Relaxed structures from a DFT study of interstitial H in amorphous In-Zn oxide (In:Zn = 1:2)

They can include metastable forms and reference structures, such as a clean host or a free molecule. Learned potentials proposed many of the starting structures, and made any amorphous part.

A periodic cell (HIn24O84Zn48, charge +1), relaxed in r2SCAN:
157
Lattice="12.443 0 0 0 12.443 0 0 0 12.443" pbc="T T T"
O 11.512 11.52 0.038
O 8.825 6.012 0.089
O 1.512 6.519 0.169
O 8.915 9.595 0.23
O 3.794 10.792 0.24
Zn 7.684 1.841 0.522
In 3.748 6.182 0.523
In 11.035 9.518 0.611
In 4.365 0.401 0.659
Zn 0.626 1.477 1.014
O 4.183 8.212 1.022
O 2.13 0.244 1.109
O 4.753 2.382 1.218
O 8.471 0.106 1.334
O 11.141 1.991 1.269
Zn 6.127 7.707 1.344
O 0.712 9.636 1.396
O 5.807 5.74 1.53
O 11.231 7.558 1.498
O 6.509 10.463 1.474
Zn 3.18 3.351 1.678
O 0.947 3.667 1.797
In 7.888 5.146 1.885
In 0.952 7.596 1.881
In 10.499 12.44 1.901
O 7.597 3.016 2.106
In 4.425 10.048 2.171
In 8.31 9.626 2.312
Zn 11.439 3.593 2.384
O 3.325 5.185 2.432
O 7.809 7.622 2.38
O 10.326 10.299 2.567
O 9.861 4.813 2.721
Zn 6.869 12.013 2.658
O 4.517 12.121 2.751
O 0.032 0.068 2.878
Zn 5.773 2.586 2.855
Zn 10.599 6.583 3.025
Zn 2.524 0.003 3.077
H 1.611 2.336 3.106
Zn 0.573 10.608 3.118
Zn 1.579 4.973 3.217
O 2.514 2.028 3.304
O 0.056 6.141 3.33
O 2.303 7.623 3.513
Zn 8.353 1.881 3.636
In 5.07 5.528 3.57
O 5.163 8.915 3.708
O 6.561 1.054 3.813
O 9.86 0.645 3.977
O 7.181 5.374 4.025
O 7.748 10.738 4.024
O 2.39 10.754 4.008
O 11.463 3.148 4.304
Zn 7.968 7.131 4.315
O 4.975 3.555 4.429
O 12.418 9.285 4.416
Zn 10.531 9.444 4.391
In 11.892 1.078 4.626
Zn 9.621 4.098 4.554
O 9.937 7.528 4.569
Zn 5 0.338 4.746
In 0.697 7.402 4.889
In 3.625 8.353 4.974
O 1.889 4.698 5.122
Zn 6.311 9.767 5.061
Zn 8.927 11.802 5.165
In 2.981 2.82 5.258
O 8.274 2.936 5.272
O 4.633 6.432 5.451
Zn 6.654 4.012 5.626
O 7.311 8.22 5.736
Zn 1.344 10.326 5.698
O 0.077 11.86 5.83
O 0.914 2.111 5.888
O 5.616 11.379 5.922
In 12.382 4.165 5.98
O 9.962 10.33 6.014
O 3.717 1.03 6.059
O 10.271 4.817 6.214
Zn 10.499 6.739 6.315
O 1.875 8.476 6.307
Zn 3.305 5.457 6.475
O 0.017 6.318 6.53
Zn 6.194 7.003 6.747
O 4.651 8.976 6.673
Zn 8.634 9.129 6.823
O 8.59 0.116 6.992
Zn 8.09 1.965 6.957
O 3.234 3.677 7.213
O 7.275 5.312 7.178
Zn 11.158 11.317 7.178
In 1.292 0.539 7.263
O 6.276 2.728 7.334
Zn 6.805 11.943 7.346
In 4.225 10.876 7.459
O 2.141 11.066 7.593
Zn 9.118 4.48 7.729
O 9.647 7.705 7.702
Zn 1.298 7.281 7.787
In 4.399 1.998 7.984
O 12.267 3.686 8.078
O 3.058 6.484 8.123
O 7.579 10.243 8.053
O 11.821 0.412 8.244
O 9.161 2.647 8.442
Zn 4.211 8.017 8.357
O 5.267 0.071 8.491
Zn 11.097 2.18 8.533
Zn 1.753 3.436 8.539
Zn 6.325 4.196 8.646
O 2.366 1.598 8.726
O 6.129 7.542 8.726
Zn 8.175 6.685 8.841
Zn 8.95 11.33 8.814
O 10.796 10.492 9.047
O 0.077 7.285 9.276
O 3.961 9.71 9.321
O 9.817 5.385 9.395
In 11.884 5.232 9.515
In 10.605 8.424 9.463
Zn 2.086 10.384 9.49
O 4.625 3.695 9.605
Zn 6.909 9.215 9.558
Zn 3.389 5.336 9.742
O 1.499 4.755 9.976
O 7.165 5.247 10.015
O 8.594 8.209 10.078
Zn 8.928 1.683 10.189
O 10.942 1.691 10.436
In 11.454 12.113 10.405
Zn 5.426 12.326 10.415
O 1.162 11.815 10.527
O 8.869 12.204 10.494
Zn 2.015 1.168 10.616
Zn 5.934 6.551 10.567
O 6.144 10.523 10.794
O 4.044 6.778 10.915
Zn 8.729 4.723 11.005
O 3.92 1.043 11.095
Zn 0.88 7.722 11.103
O 2.018 9.249 11.12
Zn 4.386 2.921 11.38
O 11.349 8.145 11.426
In 4.402 9.127 11.422
O 0.95 2.285 11.725
O 8.751 2.913 11.698
O 11.525 4.753 11.669
O 6.339 7.973 11.834
Zn 10.816 2.816 11.977
Zn 8.293 7.855 11.954
O 6.372 0.592 12.1
In 1.161 4.33 12.096
In 7.658 11.287 12.111
O 3.275 4.23 12.265
Zn 10.776 6.407 12.437
In 1.608 10.934 12.434

A periodic cell (HIn24O84Zn48, charge +1), relaxed in HSE06:
157
Lattice="12.443 0 0 0 12.443 0 0 0 12.443" pbc="T T T"
O 11.473 11.516 0.035
O 8.827 6.008 0.107
O 1.51 6.528 0.179
O 8.912 9.604 0.226
O 3.807 10.788 0.234
Zn 7.693 1.84 0.521
In 3.736 6.196 0.526
In 11.026 9.523 0.607
In 4.361 0.404 0.659
Zn 0.621 1.46 1.004
O 4.202 8.214 1.01
O 2.127 0.222 1.103
O 4.734 2.376 1.223
O 8.476 0.104 1.332
O 11.142 1.989 1.271
Zn 6.138 7.685 1.325
O 0.703 9.641 1.382
O 5.818 5.732 1.542
O 11.234 7.569 1.49
O 6.522 10.464 1.466
Zn 3.182 3.374 1.68
O 0.958 3.675 1.804
In 7.891 5.138 1.901
In 0.944 7.609 1.875
In 10.494 12.439 1.903
O 7.596 3.02 2.104
In 4.465 10.05 2.146
In 8.31 9.636 2.299
Zn 11.446 3.58 2.397
O 3.335 5.21 2.433
O 7.808 7.647 2.378
O 10.314 10.299 2.558
O 9.862 4.813 2.732
Zn 6.885 12.017 2.651
O 4.519 12.11 2.732
Zn 5.771 2.583 2.849
O 0.009 0.075 2.873
Zn 10.609 6.585 3.017
Zn 2.537 0.018 3.069
H 1.621 2.365 3.08
Zn 0.573 10.616 3.108
Zn 1.587 4.991 3.222
O 2.507 2.039 3.307
O 0.071 6.167 3.32
O 2.29 7.654 3.506
Zn 8.345 1.879 3.643
In 5.079 5.519 3.57
O 5.131 8.941 3.712
O 6.557 1.053 3.805
O 9.864 0.648 3.981
O 7.18 5.387 4.021
O 7.749 10.734 4.014
O 2.359 10.796 4.018
O 11.474 3.14 4.316
Zn 7.971 7.146 4.305
O 4.976 3.563 4.424
O 12.408 9.3 4.413
Zn 10.524 9.446 4.39
In 11.897 1.075 4.621
Zn 9.637 4.097 4.569
O 9.941 7.525 4.565
Zn 5.015 0.328 4.752
In 0.691 7.432 4.874
In 3.619 8.343 4.973
O 1.885 4.677 5.121
Zn 6.306 9.767 5.051
Zn 8.925 11.8 5.166
In 2.972 2.815 5.257
O 8.279 2.939 5.273
O 4.626 6.431 5.438
Zn 6.657 4.005 5.628
O 7.308 8.225 5.734
Zn 1.343 10.344 5.689
O 0.065 11.875 5.843
O 0.909 2.1 5.897
O 5.604 11.367 5.934
O 3.735 1.052 6.046
In 12.389 4.161 5.984
O 9.956 10.331 6.017
O 10.293 4.813 6.224
Zn 10.507 6.737 6.311
O 1.866 8.484 6.294
Zn 3.303 5.451 6.472
O 0.028 6.323 6.492
Zn 6.205 6.997 6.741
O 4.624 8.977 6.669
Zn 8.637 9.12 6.83
O 8.564 0.109 6.994
Zn 8.09 1.963 6.96
O 3.234 3.669 7.204
O 7.285 5.307 7.189
Zn 11.162 11.308 7.184
In 1.277 0.541 7.274
O 6.272 2.72 7.345
Zn 6.792 11.915 7.362
In 4.216 10.866 7.461
O 2.147 11.085 7.597
Zn 9.139 4.467 7.736
O 9.661 7.701 7.706
Zn 1.283 7.272 7.768
In 4.394 1.993 7.966
O 12.271 3.693 8.081
O 3.045 6.485 8.116
O 7.587 10.232 8.066
O 11.829 0.399 8.265
O 9.176 2.633 8.437
Zn 4.208 8.016 8.352
O 5.246 0.065 8.492
Zn 11.112 2.173 8.548
Zn 1.759 3.433 8.538
O 2.366 1.593 8.722
Zn 6.317 4.191 8.65
O 6.121 7.533 8.719
Zn 8.181 6.668 8.846
Zn 8.951 11.33 8.818
O 10.794 10.487 9.061
O 0.065 7.274 9.271
O 3.96 9.708 9.325
O 9.83 5.372 9.403
In 11.889 5.226 9.525
In 10.602 8.42 9.464
Zn 2.095 10.397 9.499
O 4.61 3.697 9.599
Zn 6.914 9.201 9.564
Zn 3.375 5.348 9.747
O 1.494 4.748 9.984
O 7.164 5.238 10.019
O 8.602 8.19 10.075
Zn 8.937 1.68 10.188
O 10.948 1.665 10.446
In 11.462 12.099 10.415
Zn 5.418 12.318 10.419
O 8.829 12.207 10.49
Zn 2.016 1.159 10.618
Zn 5.936 6.553 10.561
O 1.159 11.805 10.555
O 6.144 10.516 10.799
O 4.048 6.775 10.926
Zn 8.722 4.726 11.016
O 3.919 1.044 11.108
Zn 0.874 7.731 11.102
O 2.027 9.247 11.122
Zn 4.369 2.929 11.375
O 11.344 8.155 11.42
In 4.414 9.125 11.419
O 0.965 2.292 11.733
O 8.759 2.909 11.695
O 11.54 4.753 11.671
O 6.345 7.974 11.821
Zn 10.821 2.807 11.976
Zn 8.299 7.859 11.954
O 6.363 0.582 12.117
In 1.165 4.329 12.102
In 7.653 11.292 12.108
O 3.272 4.249 12.27
Zn 10.776 6.41 12.434
In 1.637 10.913 12.439

A periodic cell (HIn24O84Zn48, net moment 1 μB), relaxed in r2SCAN:
157
Lattice="12.443 0 0 0 12.443 0 0 0 12.443" pbc="T T T"
O 8.809 5.996 0.087
O 1.516 6.514 0.138
O 8.94 9.581 0.213
O 3.718 10.77 0.307
Zn 7.723 1.828 0.518
In 3.747 6.136 0.552
In 11.046 9.489 0.594
In 4.366 0.355 0.665
O 2.117 0.292 1.075
O 4.077 8.21 1.058
Zn 0.694 1.635 1.196
O 11.095 1.97 1.225
O 4.813 2.36 1.151
O 8.465 0.086 1.326
O 0.713 9.626 1.39
O 6.519 10.395 1.445
O 11.247 7.535 1.476
Zn 6.039 7.863 1.463
O 5.771 5.812 1.552
O 0.764 3.726 1.706
Zn 3.193 3.247 1.774
In 10.495 0.009 1.874
In 7.85 5.179 1.887
In 0.996 7.58 1.861
O 7.587 3.021 2.098
Zn 11.308 3.582 2.325
In 8.332 9.653 2.293
In 3.996 10.011 2.34
O 7.797 7.648 2.381
O 3.271 5.153 2.461
O 10.36 10.298 2.558
O 9.817 4.847 2.731
Zn 6.714 11.923 2.664
O 4.536 12.079 2.745
Zn 5.765 2.547 2.844
O 0.005 0.096 2.869
Zn 10.643 6.577 3.024
Zn 2.491 0.182 3.072
Zn 0.506 10.64 3.082
O 2.575 2.091 3.249
Zn 1.486 4.776 3.193
O 0.115 6.164 3.296
O 2.366 7.746 3.49
Zn 8.316 1.849 3.624
In 5.044 5.48 3.561
O 5.124 8.925 3.701
O 6.534 1.011 3.819
O 2.397 10.792 3.805
O 9.855 0.653 3.962
O 7.166 5.387 4.021
O 7.759 10.735 4.025
O 11.448 3.194 4.268
Zn 7.977 7.133 4.299
O 5.007 3.529 4.434
O 0.014 9.273 4.407
Zn 10.562 9.428 4.379
In 11.89 1.126 4.626
Zn 9.598 4.09 4.555
O 9.948 7.531 4.554
Zn 4.934 0.312 4.744
In 0.769 7.372 4.859
Zn 6.33 9.76 5.007
O 1.856 4.726 5.119
In 3.708 8.226 5.053
Zn 8.945 11.809 5.148
In 2.936 2.786 5.165
O 8.241 2.93 5.256
O 4.659 6.345 5.479
Zn 6.632 4.02 5.631
Zn 1.4 10.285 5.611
O 7.311 8.217 5.726
O 0.172 11.835 5.763
O 0.911 2.121 5.885
O 5.558 11.323 5.908
In 12.358 4.162 5.978
O 9.984 10.331 5.997
O 3.633 0.98 6.074
O 10.248 4.837 6.207
Zn 10.5 6.757 6.308
O 1.924 8.452 6.292
Zn 3.295 5.39 6.484
O 0.008 6.341 6.505
H 10.811 1.811 6.643
Zn 6.213 7.02 6.79
O 4.708 8.859 6.758
Zn 8.638 9.132 6.81
Zn 8.048 1.951 6.93
O 8.548 0.097 6.979
Zn 11.261 11.249 7.123
In 1.413 0.507 7.18
O 3.202 3.61 7.172
O 7.245 5.291 7.201
O 6.245 2.706 7.35
Zn 6.773 11.911 7.313
In 4.256 10.771 7.508
O 2.177 11.004 7.576
Zn 9.1 4.479 7.716
O 9.624 7.702 7.7
Zn 1.299 7.252 7.775
In 4.369 1.972 7.986
O 7.563 10.224 8.049
O 12.231 3.66 8.067
O 3.046 6.43 8.129
O 11.928 0.309 8.21
Zn 11.027 2.037 8.296
O 9.106 2.642 8.427
O 5.252 0.032 8.482
Zn 1.709 3.387 8.505
Zn 4.214 7.929 8.467
O 2.352 1.568 8.742
Zn 6.314 4.162 8.682
O 6.148 7.505 8.788
Zn 8.956 11.322 8.768
Zn 8.159 6.656 8.891
O 10.796 10.459 8.999
O 0.071 7.255 9.259
O 9.79 5.38 9.38
O 3.953 9.65 9.37
In 11.866 5.197 9.495
In 10.587 8.398 9.461
Zn 2.079 10.374 9.495
O 4.612 3.64 9.637
Zn 6.906 9.206 9.577
Zn 3.382 5.268 9.759
O 1.495 4.702 9.96
O 7.152 5.196 10.069
O 8.578 8.192 10.107
Zn 8.929 1.654 10.171
O 10.953 1.67 10.227
In 11.453 12.077 10.362
Zn 5.419 12.336 10.41
O 1.156 11.825 10.496
O 8.901 12.169 10.473
Zn 1.968 1.199 10.655
Zn 5.949 6.522 10.651
O 6.123 10.516 10.797
O 4.043 6.702 10.932
Zn 8.756 4.669 11.02
O 3.884 1.013 11.107
Zn 0.874 7.714 11.085
O 1.971 9.267 11.124
O 11.343 8.12 11.407
Zn 4.41 2.887 11.451
In 4.395 9.148 11.501
O 11.508 4.75 11.612
O 0.806 2.278 11.738
O 8.821 2.856 11.682
Zn 11.007 2.702 11.854
O 6.294 7.972 11.902
Zn 8.252 7.844 11.994
O 6.382 0.582 12.064
In 1.148 4.339 12.09
In 7.645 11.267 12.123
O 3.238 4.157 12.342
Zn 10.765 6.385 12.423
In 1.537 10.985 12.425
O 11.532 11.483 12.436

A periodic cell (HIn24O84Zn48, net moment 1 μB), relaxed in HSE06:
157
Lattice="12.443 0 0 0 12.443 0 0 0 12.443" pbc="T T T"
In 1.497 10.979 0
O 8.829 6 0.086
O 1.537 6.527 0.114
O 11.544 11.453 0.133
O 8.983 9.607 0.225
O 3.674 10.765 0.37
Zn 7.821 1.83 0.503
In 3.764 6.141 0.515
In 4.322 0.331 0.703
In 11.056 9.453 0.669
O 4.095 8.214 1.045
O 2.044 0.288 1.082
O 4.773 2.334 1.136
Zn 0.706 1.688 1.159
O 11.142 1.923 1.212
O 8.534 0.1 1.306
O 0.727 9.613 1.445
O 6.561 10.42 1.389
O 5.786 5.816 1.527
O 11.29 7.494 1.461
Zn 6.046 7.87 1.478
O 0.761 3.743 1.683
Zn 3.185 3.275 1.759
In 1.038 7.562 1.845
In 7.869 5.179 1.884
In 10.523 0.017 1.978
O 7.582 3.032 2.061
In 8.331 9.677 2.276
Zn 11.312 3.515 2.351
O 3.272 5.196 2.429
O 7.803 7.684 2.382
In 3.82 9.955 2.414
O 10.356 10.275 2.605
Zn 6.643 11.905 2.636
O 9.835 4.821 2.733
Zn 5.761 2.538 2.808
O 4.486 12.024 2.755
Zn 10.684 6.541 3.018
O 12.426 0.064 3.078
Zn 2.357 0.212 3.078
Zn 0.462 10.6 3.144
O 2.591 2.115 3.24
Zn 1.499 4.776 3.177
O 0.17 6.195 3.305
In 5.05 5.485 3.518
O 2.385 7.871 3.476
Zn 8.27 1.859 3.623
O 5.081 8.942 3.713
O 6.498 0.996 3.79
O 2.357 10.823 3.845
O 9.821 0.68 3.974
O 7.165 5.412 3.983
O 7.707 10.741 3.984
O 11.455 3.167 4.314
Zn 7.992 7.144 4.29
O 5.009 3.55 4.384
Zn 10.532 9.383 4.406
O 9.966 7.489 4.548
O 12.431 9.289 4.524
Zn 9.62 4.091 4.575
Zn 4.907 0.216 4.704
In 11.826 1.107 4.822
In 0.806 7.411 4.849
Zn 6.331 9.752 4.976
In 2.985 2.831 5.129
O 1.889 4.726 5.104
In 3.765 8.171 5.106
Zn 8.88 11.808 5.086
O 8.217 2.965 5.238
O 4.676 6.298 5.446
Zn 6.627 4.097 5.597
Zn 1.477 10.233 5.64
O 7.334 8.238 5.717
O 0.959 2.11 5.907
In 12.4 4.198 5.936
O 5.496 11.251 5.938
O 3.677 1.017 6.04
O 9.934 10.374 5.968
O 0.353 11.787 5.985
O 10.275 4.849 6.218
Zn 10.537 6.769 6.321
O 1.994 8.431 6.294
Zn 3.338 5.372 6.505
O 0.053 6.358 6.477
Zn 6.236 7.081 6.835
Zn 8.636 9.15 6.822
O 8.433 0.168 6.913
H 9.919 0.741 6.853
O 10.896 0.873 6.886
Zn 7.938 2.039 6.93
O 4.758 8.713 6.86
In 1.806 0.486 6.981
Zn 11.309 11.218 7.051
O 3.21 3.584 7.17
O 7.233 5.325 7.194
O 6.184 2.773 7.335
Zn 6.713 11.929 7.299
In 4.368 10.617 7.636
Zn 9.073 4.534 7.701
O 9.696 7.772 7.706
O 2.336 10.995 7.668
Zn 1.345 7.235 7.772
O 12.235 3.726 8.019
In 4.385 2.008 8.053
O 7.562 10.266 8.06
O 3.069 6.385 8.152
Zn 11.006 2.256 8.284
O 9.04 2.686 8.419
O 5.239 0.045 8.506
Zn 1.688 3.361 8.464
Zn 4.261 7.823 8.642
O 2.316 1.534 8.715
Zn 6.333 4.193 8.697
Zn 8.949 11.365 8.745
O 6.242 7.511 8.86
O 10.872 10.629 8.913
Zn 8.217 6.697 8.964
O 0.091 7.3 9.245
O 9.816 5.405 9.358
In 10.649 8.491 9.44
In 11.893 5.258 9.471
O 3.998 9.576 9.487
Zn 2.081 10.393 9.536
Zn 6.955 9.229 9.615
O 4.641 3.573 9.666
Zn 3.388 5.192 9.784
O 1.49 4.677 9.932
O 11.053 1.513 10.079
Zn 8.988 1.653 10.111
O 7.197 5.175 10.099
O 8.662 8.268 10.119
Zn 5.433 12.385 10.441
O 1.024 11.831 10.498
O 8.978 12.148 10.493
Zn 1.916 1.16 10.633
In 11.315 11.978 10.58
Zn 6.013 6.512 10.71
O 6.171 10.564 10.815
O 4.101 6.627 10.907
Zn 8.818 4.652 11.021
O 3.832 0.969 11.146
Zn 0.875 7.748 11.089
O 1.917 9.325 11.145
O 11.352 8.186 11.396
Zn 4.418 2.841 11.498
O 8.975 2.818 11.648
O 11.529 4.765 11.558
In 4.511 9.238 11.583
O 0.771 2.311 11.694
Zn 11.097 2.627 11.775
O 6.338 8 11.915
Zn 8.299 7.875 12.004
O 6.403 0.623 12.068
In 1.148 4.364 12.066
In 7.674 11.307 12.151
O 3.225 4.16 12.323
Zn 10.783 6.388 12.388

A periodic cell (HIn24O84Zn48, charge -1), relaxed in r2SCAN:
157
Lattice="12.443 0 0 0 12.443 0 0 0 12.443" pbc="T T T"
O 8.81 6 0.087
O 1.521 6.518 0.131
O 8.968 9.58 0.205
O 3.683 10.762 0.339
Zn 7.732 1.821 0.507
In 3.76 6.146 0.544
In 11.064 9.495 0.587
In 4.34 0.34 0.7
O 2.084 0.293 1.104
O 4.787 2.359 1.145
O 4.06 8.217 1.062
Zn 0.695 1.655 1.178
O 11.117 1.98 1.207
O 8.506 0.089 1.279
O 0.722 9.64 1.43
O 6.562 10.378 1.423
O 11.251 7.537 1.473
Zn 6.031 7.93 1.497
O 5.772 5.846 1.554
O 0.792 3.73 1.69
Zn 3.176 3.266 1.762
In 10.511 0.035 1.895
In 7.847 5.19 1.886
In 1.002 7.586 1.851
O 7.556 3.034 2.076
Zn 11.323 3.586 2.307
In 8.369 9.671 2.287
O 7.804 7.673 2.386
In 3.832 9.973 2.39
O 3.267 5.176 2.457
O 10.398 10.303 2.566
O 9.818 4.85 2.718
Zn 6.647 11.877 2.664
Zn 5.736 2.551 2.837
O 4.499 12.026 2.76
O 12.421 0.137 2.973
Zn 10.657 6.571 3.023
Zn 2.394 0.208 3.104
Zn 0.429 10.664 3.128
Zn 1.487 4.758 3.201
O 2.619 2.106 3.251
O 0.142 6.176 3.279
O 2.385 7.819 3.475
Zn 8.269 1.849 3.587
In 5.046 5.485 3.553
O 5.103 8.946 3.694
O 6.494 0.994 3.781
O 2.343 10.811 3.825
O 9.786 0.656 3.9
O 7.164 5.402 4.014
O 7.761 10.735 4.017
O 11.494 3.245 4.232
Zn 7.983 7.139 4.298
O 5.012 3.543 4.432
O 0.003 9.252 4.432
Zn 10.555 9.419 4.406
Zn 9.629 4.06 4.547
O 9.951 7.523 4.551
Zn 4.901 0.283 4.727
In 11.765 1.152 4.773
In 0.794 7.365 4.852
Zn 6.336 9.765 4.987
O 1.875 4.757 5.121
In 3.729 8.219 5.08
Zn 8.938 11.829 5.143
In 2.944 2.786 5.176
O 8.228 2.936 5.22
O 4.673 6.344 5.476
Zn 6.638 4.032 5.631
Zn 1.398 10.267 5.636
O 7.315 8.228 5.721
O 0.2 11.807 5.789
O 0.968 2.14 5.895
O 5.545 11.304 5.909
In 12.372 4.153 5.974
O 9.982 10.353 6.005
O 3.653 0.979 6.079
O 10.25 4.835 6.202
Zn 10.5 6.751 6.309
O 1.94 8.435 6.296
H 10.803 1.653 6.403
Zn 3.313 5.392 6.487
O 0.009 6.343 6.494
Zn 6.22 7.041 6.804
O 4.722 8.827 6.794
Zn 8.636 9.148 6.816
Zn 8.083 1.961 6.901
O 8.518 0.092 6.967
Zn 11.273 11.259 7.146
In 1.425 0.494 7.186
O 3.231 3.62 7.179
O 7.25 5.308 7.205
O 6.255 2.711 7.334
Zn 6.76 11.917 7.313
In 4.279 10.747 7.536
O 2.211 10.988 7.595
Zn 9.117 4.464 7.719
O 9.622 7.707 7.694
Zn 1.3 7.228 7.776
In 4.388 1.969 7.979
O 12.235 3.654 8.051
O 3.049 6.418 8.139
O 7.549 10.221 8.054
Zn 11.036 2 8.176
O 11.996 0.257 8.254
O 9.091 2.644 8.413
O 5.257 0.026 8.5
Zn 1.71 3.375 8.479
Zn 4.214 7.906 8.514
O 2.381 1.57 8.737
Zn 6.338 4.145 8.683
O 6.155 7.504 8.807
Zn 8.947 11.331 8.769
Zn 8.155 6.647 8.883
O 10.764 10.45 9.024
O 0.064 7.24 9.253
O 9.793 5.388 9.382
O 3.963 9.632 9.4
In 11.866 5.173 9.487
In 10.577 8.391 9.464
Zn 2.091 10.371 9.506
Zn 6.909 9.209 9.59
O 4.636 3.617 9.653
Zn 3.398 5.235 9.764
O 1.501 4.695 9.945
Zn 8.943 1.668 10.137
O 7.152 5.191 10.076
O 8.572 8.177 10.113
O 10.943 1.655 10.217
In 11.514 12.096 10.326
Zn 5.431 12.348 10.433
O 1.208 11.833 10.51
O 8.812 12.191 10.453
Zn 1.99 1.21 10.643
Zn 5.961 6.525 10.667
O 6.119 10.515 10.813
O 4.051 6.692 10.921
Zn 8.76 4.667 11.019
O 3.886 1.001 11.134
Zn 0.873 7.703 11.07
O 1.949 9.265 11.131
O 11.347 8.112 11.405
Zn 4.43 2.871 11.473
In 4.41 9.172 11.527
O 11.514 4.751 11.609
O 0.827 2.285 11.721
O 8.822 2.858 11.678
Zn 11 2.684 11.829
O 6.29 7.974 11.923
Zn 8.249 7.85 12.007
O 6.357 0.574 12.107
In 1.157 4.345 12.072
In 7.662 11.28 12.119
O 3.25 4.172 12.326
Zn 10.766 6.385 12.419
In 1.512 10.992 12.434
O 11.574 11.477 12.419

A periodic cell (HIn24O84Zn48, charge -1), relaxed in HSE06:
157
Lattice="12.443 0 0 0 12.443 0 0 0 12.443" pbc="T T T"
O 8.808 5.997 0.104
O 1.515 6.525 0.14
O 8.966 9.591 0.202
O 3.677 10.761 0.347
Zn 7.749 1.815 0.507
In 3.755 6.153 0.55
In 11.054 9.495 0.582
In 4.329 0.344 0.701
O 2.069 0.284 1.094
Zn 0.693 1.656 1.147
O 4.07 8.221 1.059
O 11.129 1.971 1.208
O 4.756 2.36 1.151
O 8.536 0.09 1.256
O 0.712 9.632 1.42
O 6.57 10.391 1.419
O 11.254 7.541 1.464
Zn 6.038 7.911 1.485
O 5.778 5.843 1.562
O 0.811 3.733 1.685
Zn 3.157 3.276 1.768
In 0.993 7.59 1.848
In 10.51 0.04 1.917
In 7.849 5.176 1.897
O 7.55 3.036 2.072
Zn 11.342 3.572 2.32
In 8.364 9.69 2.275
O 7.805 7.702 2.384
In 3.839 9.984 2.387
O 3.278 5.187 2.457
O 10.385 10.306 2.556
O 9.822 4.843 2.72
Zn 6.628 11.87 2.676
Zn 5.727 2.544 2.827
O 4.495 12.029 2.751
O 12.401 0.128 2.99
Zn 10.656 6.57 3.013
Zn 2.389 0.212 3.088
Zn 0.432 10.659 3.114
Zn 1.496 4.785 3.202
O 2.622 2.105 3.266
O 0.144 6.191 3.277
O 2.367 7.818 3.475
Zn 8.255 1.849 3.596
In 5.054 5.474 3.552
O 5.074 8.967 3.707
O 6.486 0.996 3.779
O 2.343 10.809 3.801
O 9.779 0.661 3.899
O 7.165 5.415 4.002
O 7.756 10.73 4.013
O 11.504 3.236 4.244
Zn 7.984 7.156 4.285
O 5.015 3.549 4.427
O 12.438 9.264 4.431
Zn 10.549 9.424 4.403
O 9.956 7.523 4.547
Zn 9.644 4.06 4.557
Zn 4.909 0.284 4.745
In 11.766 1.147 4.784
In 0.78 7.39 4.841
Zn 6.327 9.764 4.99
O 1.869 4.733 5.123
In 3.719 8.209 5.074
Zn 8.93 11.831 5.143
In 2.931 2.781 5.182
O 8.234 2.942 5.221
O 4.664 6.344 5.459
Zn 6.639 4.022 5.631
Zn 1.41 10.274 5.617
O 7.318 8.231 5.722
O 0.222 11.81 5.799
O 0.965 2.134 5.91
O 5.541 11.301 5.926
In 12.377 4.149 5.974
O 9.983 10.361 6.005
O 3.657 0.994 6.08
O 10.269 4.835 6.207
Zn 10.508 6.752 6.307
O 1.937 8.441 6.279
H 10.797 1.591 6.38
Zn 3.31 5.388 6.481
O 0.021 6.346 6.467
Zn 6.228 7.039 6.795
O 4.704 8.826 6.785
Zn 8.642 9.146 6.821
Zn 8.095 1.962 6.905
O 8.501 0.09 6.967
Zn 11.278 11.277 7.135
In 1.439 0.492 7.187
O 3.238 3.616 7.172
O 7.256 5.303 7.21
O 6.258 2.7 7.347
Zn 6.754 11.904 7.335
In 4.286 10.735 7.543
O 2.236 10.999 7.598
Zn 9.133 4.46 7.721
O 9.643 7.715 7.699
Zn 1.292 7.222 7.762
In 4.389 1.967 7.971
O 12.235 3.663 8.051
O 3.042 6.419 8.131
O 7.554 10.211 8.063
Zn 11.056 1.994 8.202
O 12.024 0.254 8.259
O 9.121 2.637 8.406
O 5.244 0.022 8.508
Zn 1.714 3.377 8.471
Zn 4.217 7.902 8.507
O 2.388 1.574 8.729
Zn 6.328 4.147 8.684
O 6.155 7.499 8.8
Zn 8.943 11.332 8.784
Zn 8.157 6.64 8.893
O 10.758 10.464 9.043
O 0.053 7.238 9.247
O 9.803 5.385 9.382
O 3.974 9.621 9.408
In 11.869 5.178 9.488
In 10.573 8.399 9.467
Zn 2.12 10.378 9.512
Zn 6.909 9.205 9.598
O 4.631 3.62 9.652
Zn 3.389 5.242 9.771
O 1.493 4.697 9.943
Zn 8.934 1.661 10.135
O 7.152 5.19 10.078
O 8.578 8.169 10.114
O 10.927 1.59 10.239
In 11.576 12.075 10.316
O 8.658 12.212 10.427
Zn 5.442 12.349 10.443
O 1.241 11.834 10.52
Zn 2.009 1.212 10.638
Zn 5.959 6.53 10.662
O 6.105 10.506 10.83
O 4.054 6.681 10.935
Zn 8.755 4.673 11.026
O 3.894 1.009 11.145
Zn 0.866 7.713 11.072
O 1.945 9.27 11.131
O 11.337 8.117 11.399
Zn 4.422 2.882 11.48
In 4.423 9.182 11.54
O 11.524 4.751 11.6
O 0.831 2.3 11.702
O 8.832 2.86 11.672
Zn 10.999 2.67 11.823
O 6.293 7.976 11.917
Zn 8.25 7.856 12.011
In 1.158 4.35 12.068
In 7.645 11.287 12.127
O 6.335 0.568 12.15
O 3.241 4.192 12.325
Zn 10.764 6.385 12.413
In 1.514 10.976 12.436
O 11.592 11.447 12.388
